Relaxed structures from a DFT study of SiHI3 adsorbed on Si-terminated CoSi2(111)

They can include metastable forms and reference structures, such as a clean host or a free molecule. Learned potentials proposed many of the starting structures, and made any amorphous part.

A slab (Co36HI3Si73), relaxed in rev-vdW-DF2 with the first 54 atoms held:
113
Lattice="11.3475 0 0 -5.6737 9.8272 0 0 0 30" pbc="T T F"
Si 0 2.184 6
Si 3.783 2.184 6
Si 7.565 2.184 6
Si -1.891 5.46 6
Si 1.891 5.46 6
Si 5.674 5.46 6
Si -3.782 8.735 6
Si 0 8.735 6
Si 3.783 8.735 6
Co 1.891 1.092 6.772
Co 5.674 1.092 6.772
Co 9.456 1.092 6.772
Co 0 4.368 6.772
Co 3.783 4.368 6.772
Co 7.565 4.368 6.772
Co -1.891 7.643 6.772
Co 1.891 7.643 6.772
Co 5.674 7.643 6.772
Si 0 0 7.544
Si 3.783 0 7.544
Si 7.565 0 7.544
Si -1.891 3.276 7.544
Si 1.891 3.276 7.544
Si 5.674 3.276 7.544
Si -3.783 6.552 7.544
Si 0 6.552 7.544
Si 3.783 6.552 7.544
Si 1.891 1.092 9.088
Si 5.674 1.092 9.088
Si 9.456 1.092 9.088
Si 0 4.368 9.088
Si 3.783 4.368 9.088
Si 7.565 4.368 9.088
Si -1.891 7.643 9.088
Si 1.891 7.643 9.088
Si 5.674 7.643 9.088
Co 0 0 9.861
Co 3.783 0 9.861
Co 7.565 0 9.861
Co -1.891 3.276 9.861
Co 1.891 3.276 9.861
Co 5.674 3.276 9.861
Co -3.783 6.552 9.861
Co 0 6.552 9.861
Co 3.783 6.552 9.861
Si 0 2.184 10.633
Si 3.783 2.184 10.633
Si 7.565 2.184 10.633
Si -1.891 5.46 10.633
Si 1.891 5.46 10.633
Si 5.674 5.46 10.633
Si -3.782 8.735 10.633
Si 0 8.735 10.633
Si 3.783 8.735 10.633
Si -1.856 3.255 12.193
Si 1.928 3.254 12.194
Si 5.713 3.253 12.193
Si -3.745 6.532 12.193
Si 0.037 6.531 12.193
Si 3.819 6.529 12.194
Si -5.639 9.807 12.193
Si -1.855 9.809 12.193
Si 1.925 9.804 12.193
Co 0.031 2.166 12.938
Co 3.818 2.167 12.939
Co 7.599 2.161 12.938
Co -1.856 5.442 12.937
Co 1.924 5.438 12.937
Co 5.709 5.438 12.937
Co -3.749 8.719 12.937
Co 0.029 8.717 12.938
Co 3.813 8.715 12.936
Si 1.919 1.078 13.709
Si 5.702 1.076 13.718
Si 9.485 1.074 13.716
Si 0.028 4.352 13.716
Si 3.811 4.353 13.716
Si 7.595 4.351 13.708
Si -1.865 7.627 13.716
Si 1.917 7.626 13.708
Si 5.702 7.627 13.706
Si 0.03 2.169 15.257
Si 3.816 2.171 15.257
Si 7.597 2.161 15.256
Si -1.86 5.441 15.256
Si 1.919 5.442 15.257
Si 5.707 5.439 15.257
Si -3.752 8.723 15.257
Si 0.025 8.719 15.256
Si 3.808 8.716 15.256
Co 1.922 1.082 16.007
Co 5.702 1.076 16.023
Co 9.488 1.073 16.021
Co 7.597 4.346 16.005
Co 0.028 4.351 16.021
Co 3.811 4.356 16.021
Co -1.867 7.625 16.02
Co 1.913 7.627 16.006
Co 5.702 7.627 16.002
Si -1.869 3.262 16.701
Si 1.914 3.263 16.701
Si 5.698 3.265 16.699
Si -3.764 6.538 16.691
Si 0.022 6.539 16.701
Si 3.807 6.543 16.691
Si -5.648 9.81 16.691
Si -1.871 9.813 16.699
Si 1.915 9.812 16.7
I 6.458 5.427 20.002
I 3.426 8.069 20.004
I -4.117 9.375 20.004
Si 5.705 7.623 20.809
H 5.705 7.623 22.294

A slab (Co36HI3Si73), relaxed in rev-vdW-DF2 with the first 54 atoms held:
113
Lattice="11.3475 0 0 -5.6737 9.8272 0 0 0 30" pbc="T T F"
Si 0 2.184 6
Si 3.783 2.184 6
Si 7.565 2.184 6
Si -1.891 5.46 6
Si 1.891 5.46 6
Si 5.674 5.46 6
Si -3.782 8.735 6
Si 0 8.735 6
Si 3.783 8.735 6
Co 1.891 1.092 6.772
Co 5.674 1.092 6.772
Co 9.456 1.092 6.772
Co 0 4.368 6.772
Co 3.783 4.368 6.772
Co 7.565 4.368 6.772
Co -1.891 7.643 6.772
Co 1.891 7.643 6.772
Co 5.674 7.643 6.772
Si 0 0 7.544
Si 3.783 0 7.544
Si 7.565 0 7.544
Si -1.891 3.276 7.544
Si 1.891 3.276 7.544
Si 5.674 3.276 7.544
Si -3.783 6.552 7.544
Si 0 6.552 7.544
Si 3.783 6.552 7.544
Si 1.891 1.092 9.088
Si 5.674 1.092 9.088
Si 9.456 1.092 9.088
Si 0 4.368 9.088
Si 3.783 4.368 9.088
Si 7.565 4.368 9.088
Si -1.891 7.643 9.088
Si 1.891 7.643 9.088
Si 5.674 7.643 9.088
Co 0 0 9.861
Co 3.783 0 9.861
Co 7.565 0 9.861
Co -1.891 3.276 9.861
Co 1.891 3.276 9.861
Co 5.674 3.276 9.861
Co -3.783 6.552 9.861
Co 0 6.552 9.861
Co 3.783 6.552 9.861
Si 0 2.184 10.633
Si 3.783 2.184 10.633
Si 7.565 2.184 10.633
Si -1.891 5.46 10.633
Si 1.891 5.46 10.633
Si 5.674 5.46 10.633
Si -3.782 8.735 10.633
Si 0 8.735 10.633
Si 3.783 8.735 10.633
Si -1.857 3.257 12.193
Si 1.929 3.257 12.193
Si 5.71 3.255 12.192
Si -3.746 6.528 12.193
Si 0.036 6.531 12.194
Si 3.817 6.528 12.193
Si -5.638 9.807 12.194
Si -1.853 9.807 12.193
Si 1.925 9.807 12.193
Co 0.033 2.169 12.936
Co 3.818 2.167 12.937
Co 7.595 2.167 12.937
Co -1.858 5.441 12.94
Co 1.923 5.441 12.94
Co 5.706 5.437 12.937
Co -3.747 8.715 12.936
Co 0.032 8.716 12.94
Co 3.812 8.714 12.936
Si 1.919 1.077 13.702
Si 5.701 1.075 13.717
Si 9.482 1.077 13.702
Si 0.027 4.354 13.719
Si 3.808 4.353 13.718
Si 7.593 4.352 13.717
Si -1.863 7.627 13.718
Si 1.917 7.627 13.719
Si 5.701 7.627 13.702
Si 0.028 2.17 15.258
Si 3.814 2.169 15.255
Si 7.59 2.169 15.254
Si -1.862 5.443 15.258
Si 1.918 5.444 15.258
Si 5.702 5.44 15.254
Si -3.751 8.717 15.258
Si 0.029 8.718 15.258
Si 3.808 8.717 15.258
Co 1.92 1.078 15.995
Co 5.7 1.077 16.023
Co 9.481 1.078 15.995
Co 0.027 4.353 16.025
Co 3.809 4.352 16.024
Co 7.591 4.352 16.023
Co -1.863 7.627 16.023
Co 1.918 7.628 16.025
Co 5.7 7.625 15.995
Si -1.871 3.259 16.697
Si 1.913 3.259 16.697
Si 5.695 3.264 16.706
Si -3.765 6.541 16.697
Si 0.021 6.54 16.708
Si 3.808 6.541 16.697
Si -5.653 9.815 16.68
Si -1.874 9.817 16.697
Si 1.916 9.818 16.697
I 0.026 2.304 20.013
I -3.631 8.646 20.005
I 3.689 8.643 20.015
Si -5.644 9.806 20.809
H -5.64 9.805 22.295

A slab (Co36HI3Si73), relaxed in rev-vdW-DF2 with the first 54 atoms held:
113
Lattice="11.3475 0 0 -5.6737 9.8272 0 0 0 30" pbc="T T F"
Si 0 2.184 6
Si 3.783 2.184 6
Si 7.565 2.184 6
Si -1.891 5.46 6
Si 1.891 5.46 6
Si 5.674 5.46 6
Si -3.782 8.735 6
Si 0 8.735 6
Si 3.783 8.735 6
Co 1.891 1.092 6.772
Co 5.674 1.092 6.772
Co 9.456 1.092 6.772
Co 0 4.368 6.772
Co 3.783 4.368 6.772
Co 7.565 4.368 6.772
Co -1.891 7.643 6.772
Co 1.891 7.643 6.772
Co 5.674 7.643 6.772
Si 0 0 7.544
Si 3.783 0 7.544
Si 7.565 0 7.544
Si -1.891 3.276 7.544
Si 1.891 3.276 7.544
Si 5.674 3.276 7.544
Si -3.783 6.552 7.544
Si 0 6.552 7.544
Si 3.783 6.552 7.544
Si 1.891 1.092 9.088
Si 5.674 1.092 9.088
Si 9.456 1.092 9.088
Si 0 4.368 9.088
Si 3.783 4.368 9.088
Si 7.565 4.368 9.088
Si -1.891 7.643 9.088
Si 1.891 7.643 9.088
Si 5.674 7.643 9.088
Co 0 0 9.861
Co 3.783 0 9.861
Co 7.565 0 9.861
Co -1.891 3.276 9.861
Co 1.891 3.276 9.861
Co 5.674 3.276 9.861
Co -3.783 6.552 9.861
Co 0 6.552 9.861
Co 3.783 6.552 9.861
Si 0 2.184 10.633
Si 3.783 2.184 10.633
Si 7.565 2.184 10.633
Si -1.891 5.46 10.633
Si 1.891 5.46 10.633
Si 5.674 5.46 10.633
Si -3.782 8.735 10.633
Si 0 8.735 10.633
Si 3.783 8.735 10.633
Si -1.857 3.255 12.193
Si 1.928 3.255 12.194
Si 5.712 3.256 12.193
Si -3.746 6.531 12.192
Si 0.035 6.533 12.193
Si 3.821 6.533 12.193
Si -5.638 9.804 12.193
Si -1.854 9.804 12.193
Si 1.928 9.807 12.194
Co 0.03 2.163 12.936
Co 3.819 2.163 12.936
Co 7.598 2.164 12.939
Co -1.861 5.442 12.937
Co 1.925 5.445 12.936
Co 5.71 5.443 12.937
Co -3.749 8.713 12.937
Co 0.034 8.717 12.939
Co 3.815 8.717 12.939
Si 1.919 1.075 13.702
Si 5.703 1.075 13.718
Si 9.483 1.076 13.718
Si 0.027 4.352 13.702
Si 3.811 4.353 13.702
Si 7.593 4.351 13.717
Si -1.862 7.628 13.717
Si 1.919 7.629 13.718
Si 5.7 7.628 13.718
Si 0.027 2.166 15.257
Si 3.815 2.165 15.258
Si 7.595 2.166 15.258
Si -1.865 5.445 15.254
Si 1.921 5.446 15.258
Si 5.707 5.445 15.254
Si -3.753 8.715 15.254
Si 0.03 8.719 15.258
Si 3.811 8.719 15.258
Co 1.919 1.074 15.995
Co 5.703 1.075 16.022
Co 9.484 1.076 16.024
Co 0.026 4.353 15.995
Co 3.813 4.353 15.995
Co 7.593 4.353 16.023
Co -1.864 7.627 16.023
Co 1.919 7.628 16.024
Co 5.702 7.628 16.024
Si -1.865 3.266 16.697
Si 1.914 3.263 16.681
Si 5.693 3.265 16.697
Si -3.76 6.539 16.706
Si 0.022 6.535 16.697
Si 3.805 6.535 16.697
Si -5.647 9.816 16.697
Si -1.872 9.817 16.697
Si 1.913 9.815 16.707
I -0.078 2.094 20.01
I 3.95 2.093 20.009
I 1.936 5.58 20.01
Si 1.936 3.256 20.808
H 1.938 3.256 22.293

A slab (Co36HI3Si73), relaxed in rev-vdW-DF2 with the first 54 atoms held:
113
Lattice="11.3475 0 0 -5.6737 9.8272 0 0 0 30" pbc="T T F"
Si 0 2.184 6
Si 3.783 2.184 6
Si 7.565 2.184 6
Si -1.891 5.46 6
Si 1.891 5.46 6
Si 5.674 5.46 6
Si -3.782 8.735 6
Si 0 8.735 6
Si 3.783 8.735 6
Co 1.891 1.092 6.772
Co 5.674 1.092 6.772
Co 9.456 1.092 6.772
Co 0 4.368 6.772
Co 3.783 4.368 6.772
Co 7.565 4.368 6.772
Co -1.891 7.643 6.772
Co 1.891 7.643 6.772
Co 5.674 7.643 6.772
Si 0 0 7.544
Si 3.783 0 7.544
Si 7.565 0 7.544
Si -1.891 3.276 7.544
Si 1.891 3.276 7.544
Si 5.674 3.276 7.544
Si -3.783 6.552 7.544
Si 0 6.552 7.544
Si 3.783 6.552 7.544
Si 1.891 1.092 9.088
Si 5.674 1.092 9.088
Si 9.456 1.092 9.088
Si 0 4.368 9.088
Si 3.783 4.368 9.088
Si 7.565 4.368 9.088
Si -1.891 7.643 9.088
Si 1.891 7.643 9.088
Si 5.674 7.643 9.088
Co 0 0 9.861
Co 3.783 0 9.861
Co 7.565 0 9.861
Co -1.891 3.276 9.861
Co 1.891 3.276 9.861
Co 5.674 3.276 9.861
Co -3.783 6.552 9.861
Co 0 6.552 9.861
Co 3.783 6.552 9.861
Si 0 2.184 10.633
Si 3.783 2.184 10.633
Si 7.565 2.184 10.633
Si -1.891 5.46 10.633
Si 1.891 5.46 10.633
Si 5.674 5.46 10.633
Si -3.782 8.735 10.633
Si 0 8.735 10.633
Si 3.783 8.735 10.633
Si -1.855 3.254 12.193
Si 1.929 3.255 12.194
Si 5.707 3.254 12.193
Si -3.747 6.529 12.193
Si 0.036 6.531 12.193
Si 3.817 6.532 12.193
Si -5.636 9.807 12.194
Si -1.852 9.805 12.193
Si 1.928 9.809 12.193
Co 0.035 2.166 12.937
Co 3.815 2.161 12.939
Co 7.595 2.168 12.938
Co -1.858 5.438 12.937
Co 1.922 5.441 12.938
Co 5.704 5.439 12.937
Co -3.747 8.715 12.937
Co 0.037 8.717 12.938
Co 3.815 8.719 12.936
Si 1.918 1.074 13.716
Si 5.702 1.076 13.718
Si 9.484 1.078 13.708
Si 0.028 4.352 13.716
Si 3.809 4.351 13.709
Si 7.592 4.353 13.716
Si -1.862 7.626 13.708
Si 1.921 7.627 13.716
Si 5.702 7.627 13.706
Si 0.029 2.169 15.257
Si 3.81 2.162 15.257
Si 7.591 2.17 15.256
Si -1.859 5.442 15.256
Si 1.92 5.441 15.257
Si 5.7 5.44 15.257
Si -3.748 8.716 15.257
Si 0.035 8.719 15.256
Si 3.812 8.723 15.256
Co 1.916 1.073 16.021
Co 5.702 1.076 16.023
Co 9.481 1.082 16.006
Co 3.807 4.346 16.007
Co 0.028 4.352 16.021
Co 7.593 4.355 16.02
Co -1.856 7.627 16.005
Co 1.924 7.625 16.021
Co 5.702 7.627 16.002
Si -1.869 3.263 16.7
Si 1.913 3.262 16.701
Si 5.696 3.265 16.699
Si -3.762 6.542 16.691
Si 0.023 6.539 16.701
Si 3.81 6.538 16.691
Si -5.654 9.81 16.691
Si -1.87 9.812 16.699
Si 1.917 9.814 16.7
I 4.955 5.429 20.002
I -3.356 8.068 20.001
I 4.189 9.378 20.003
Si 5.712 7.625 20.807
H 5.712 7.625 22.292

A slab (Co36HI3Si73), relaxed in rev-vdW-DF2 with the first 54 atoms held:
113
Lattice="11.3475 0 0 -5.6737 9.8272 0 0 0 30" pbc="T T F"
Si 0 2.184 6
Si 3.783 2.184 6
Si 7.565 2.184 6
Si -1.891 5.46 6
Si 1.891 5.46 6
Si 5.674 5.46 6
Si -3.782 8.735 6
Si 0 8.735 6
Si 3.783 8.735 6
Co 1.891 1.092 6.772
Co 5.674 1.092 6.772
Co 9.456 1.092 6.772
Co 0 4.368 6.772
Co 3.783 4.368 6.772
Co 7.565 4.368 6.772
Co -1.891 7.643 6.772
Co 1.891 7.643 6.772
Co 5.674 7.643 6.772
Si 0 0 7.544
Si 3.783 0 7.544
Si 7.565 0 7.544
Si -1.891 3.276 7.544
Si 1.891 3.276 7.544
Si 5.674 3.276 7.544
Si -3.783 6.552 7.544
Si 0 6.552 7.544
Si 3.783 6.552 7.544
Si 1.891 1.092 9.088
Si 5.674 1.092 9.088
Si 9.456 1.092 9.088
Si 0 4.368 9.088
Si 3.783 4.368 9.088
Si 7.565 4.368 9.088
Si -1.891 7.643 9.088
Si 1.891 7.643 9.088
Si 5.674 7.643 9.088
Co 0 0 9.861
Co 3.783 0 9.861
Co 7.565 0 9.861
Co -1.891 3.276 9.861
Co 1.891 3.276 9.861
Co 5.674 3.276 9.861
Co -3.783 6.552 9.861
Co 0 6.552 9.861
Co 3.783 6.552 9.861
Si 0 2.184 10.633
Si 3.783 2.184 10.633
Si 7.565 2.184 10.633
Si -1.891 5.46 10.633
Si 1.891 5.46 10.633
Si 5.674 5.46 10.633
Si -3.782 8.735 10.633
Si 0 8.735 10.633
Si 3.783 8.735 10.633
Si -1.852 3.253 12.193
Si 1.927 3.255 12.193
Si 5.711 3.253 12.194
Si -3.746 6.528 12.194
Si 0.038 6.532 12.193
Si 3.82 6.531 12.193
Si -5.639 9.804 12.193
Si -1.856 9.807 12.193
Si 1.928 9.809 12.193
Co 0.035 2.161 12.938
Co 3.814 2.166 12.938
Co 7.601 2.167 12.939
Co -1.856 5.438 12.937
Co 1.927 5.442 12.937
Co 5.707 5.438 12.937
Co -3.752 8.715 12.936
Co 0.034 8.719 12.937
Co 3.812 8.717 12.938
Si 1.921 1.074 13.716
Si 5.702 1.077 13.709
Si 9.484 1.076 13.718
Si 0.03 4.35 13.708
Si 3.811 4.351 13.716
Si 7.594 4.353 13.716
Si -1.863 7.627 13.706
Si 1.917 7.627 13.716
Si 5.7 7.626 13.708
Si 0.032 2.161 15.256
Si 3.813 2.168 15.257
Si 7.598 2.17 15.257
Si -1.857 5.439 15.257
Si 1.923 5.441 15.256
Si 5.702 5.442 15.257
Si -3.757 8.716 15.257
Si 0.03 8.722 15.257
Si 3.808 8.719 15.256
Co 1.923 1.073 16.02
Co 5.705 1.081 16.007
Co 9.485 1.076 16.023
Co 0.032 4.346 16.005
Co 3.811 4.351 16.021
Co 7.594 4.355 16.021
Co -1.863 7.627 16.002
Co 1.916 7.625 16.02
Co 5.696 7.626 16.006
Si -1.867 3.265 16.698
Si 1.914 3.262 16.701
Si 5.697 3.263 16.701
Si -3.758 6.543 16.691
Si 0.019 6.538 16.691
Si 3.805 6.539 16.7
Si -5.649 9.812 16.7
Si -1.866 9.81 16.691
Si 1.912 9.813 16.699
I -1.123 5.418 20.001
I -4.133 8.085 20.002
I -0.317 9.358 20.002
Si -1.857 7.62 20.807
H -1.857 7.62 22.293
